Relaxed crystal structures

LaZr4(CN2)2N5 (R3m), relaxed in r2SCAN:
{"group": "R3m", "cell": {"a": 3.597, "c": 57.095}, "sites": [["Zr", "3a", 0, 0, 0.6433], ["Zr", "3a", 0, 0, 0.3558], ["Zr", "3a", 0, 0, 0.4498], ["Zr", "3a", 0, 0, 0.829], ["La", "3a", 0, 0, 0.546], ["N", "3a", 0, 0, 0.3179], ["N", "3a", 0, 0, 0.681], ["N", "3a", 0, 0, 0.791], ["N", "3a", 0, 0, 0.4879], ["N", "3a", 0, 0, 0.1912], ["N", "3a", 0, 0, 0.0478], ["C", "3a", 0, 0, 0.0693], ["N", "3a", 0, 0, 0.0908], ["N", "3a", 0, 0, 0.908], ["C", "3a", 0, 0, 0.9295], ["N", "3a", 0, 0, 0.951]]}

NaZr4(CN2)2N4 (P-6m2), relaxed in r2SCAN:
{"group": "P-6m2", "cell": {"a": 3.673, "c": 16.383}, "sites": [["Na", "1e", "2/3", "1/3", 0], ["Zr", "2h", "1/3", "2/3", 0.1874], ["Zr", "2i", "2/3", "1/3", 0.3371], ["N", "2i", "2/3", "1/3", 0.2029], ["N", "2h", "1/3", "2/3", 0.3129], ["N", "2g", 0, 0, 0.0751], ["N", "2g", 0, 0, 0.4251], ["C", "1a", 0, 0, 0], ["C", "1b", 0, 0, 0.5]]}
